Relaxed structures: In0.4375Al0.375Ga0.1875As/Al0.6875Ga0.3125As0.6875Sb0.3125 on InP(001)

Each layer is strained to the substrate's lattice, and an alloy is one quasirandom cell.

Bulk Al0.6875Ga0.3125As0.6875Sb0.3125, strained in its (001) plane (11 Al, 11 As, 5 Ga and 5 Sb atoms), relaxed in r2SCAN+rVV10:
32
Lattice="8.3226 0 0 0 8.3226 0 0 0 11.4821" pbc="T T T"
Al 4.254 4.144 0.611
Ga 4.189 0.028 0.703
Al 8.22 4.032 0.692
Al 8.309 0.114 0.791
As 6.228 0.046 2.127
As 2.103 0.067 2.12
Sb 2.096 4.116 2.126
As 6.217 4.098 2.126
Al 6.242 6.249 3.394
Al 2.082 6.354 3.497
Al 6.221 2.05 3.59
Al 2.099 1.99 3.693
As 4.195 2.036 5.025
As 8.288 2.037 5.021
Sb 4.197 6.27 5.035
Sb 8.288 6.273 5.033
Ga 4.25 4.048 6.438
Al 8.211 4.051 6.458
Al 4.181 0.115 6.555
Al 8.303 0.101 6.569
As 6.228 0.05 7.923
As 2.097 0.062 7.927
Sb 2.096 4.127 7.917
As 6.218 4.111 7.927
Ga 6.165 6.264 9.242
Ga 2.178 6.342 9.331
Ga 2.088 2.007 9.448
Al 6.23 2.055 9.353
As 8.286 2.039 10.754
As 4.192 2.054 10.762
As 4.2 6.277 10.759
Sb 8.302 6.265 10.768

A superlattice of the two layers (29 Al, 40 As, 10 Ga, 9 In and 8 Sb atoms), relaxed in r2SCAN:
96
Lattice="8.3226 0 0 0 8.3226 0 0 0 34.6192" pbc="T T T"
Al 4.18 4.066 0.713
Al 8.303 4.058 0.701
Al 4.207 0.081 0.766
In 8.262 0.075 0.776
As 2.08 4.187 2.028
As 6.241 4.103 2.13
As 2.184 8.266 2.151
As 6.12 0.041 2.306
Ga 2.115 6.194 3.485
Al 6.215 6.191 3.516
In 2.116 2.104 3.636
Al 6.208 2.119 3.647
As 0.008 6.226 4.809
As 4.16 6.116 4.92
As 8.226 2.074 5.034
As 4.26 2.183 5.149
Al 4.17 4.224 6.504
In 8.309 4.227 6.508
In 4.174 8.239 6.5
In 8.308 8.236 6.503
As 2.188 4.263 7.957
As 6.128 4.278 7.98
As 2.082 8.216 8.075
As 6.239 8.209 8.1
In 2.118 2.117 9.484
In 6.198 2.119 9.495
Ga 2.117 6.199 9.483
Ga 6.205 6.203 9.494
As 8.314 6.115 10.805
As 4.169 6.229 10.931
As 0.002 2.199 11.008
As 4.151 2.082 11.136
In 8.314 8.257 12.33
Al 4.174 4.213 12.395
Al 8.303 4.221 12.382
Al 4.167 8.262 12.378
As 2.075 4.295 13.717
As 6.239 4.195 13.8
As 2.167 8.202 13.794
As 6.151 8.295 13.828
Al 6.226 2.072 15.145
In 2.092 2.108 15.179
Al 6.228 6.255 15.214
Ga 2.095 6.227 15.251
As 4.277 2.087 16.634
As 8.204 2.065 16.603
As 4.183 6.241 16.637
As 8.3 6.259 16.603
Al 8.205 4.148 17.935
Ga 4.18 0.019 18.011
Al 8.305 0.016 17.997
Al 4.28 4.149 17.984
As 6.251 0.022 19.395
As 2.073 0.057 19.386
Sb 2.067 4.12 19.406
As 6.257 4.131 19.448
Al 6.247 6.264 20.716
Al 2.079 6.356 20.783
Al 6.252 2.044 20.86
Al 2.072 1.986 20.961
As 4.195 2.033 22.279
As 8.29 2.034 22.324
Sb 4.188 6.274 22.331
Sb 8.3 6.278 22.341
Ga 4.248 4.039 23.72
Al 4.179 0.125 23.839
Al 8.213 4.051 23.757
Al 8.307 0.103 23.871
As 2.1 0.071 25.225
As 6.227 0.059 25.215
Sb 2.099 4.129 25.219
As 6.216 4.114 25.22
Ga 6.169 6.275 26.541
Ga 2.182 6.353 26.634
Al 6.234 2.06 26.65
Ga 2.088 2.009 26.752
As 8.286 2.04 28.066
As 4.196 2.051 28.058
As 4.206 6.29 28.061
Sb 8.303 6.273 28.081
Al 4.251 4.146 29.371
Ga 4.2 0.04 29.504
Al 8.224 4.032 29.487
Al 8.304 0.123 29.598
As 2.108 0.081 30.922
Sb 2.117 4.126 30.908
As 6.198 4.096 30.889
As 6.228 0.064 30.957
Al 6.222 6.226 32.17
Al 2.107 6.364 32.288
Al 6.203 2.093 32.413
Al 2.122 2.008 32.492
As 8.304 2.143 33.777
Sb 8.286 6.175 33.764
Sb 4.209 6.259 33.848
As 4.184 2.054 33.898
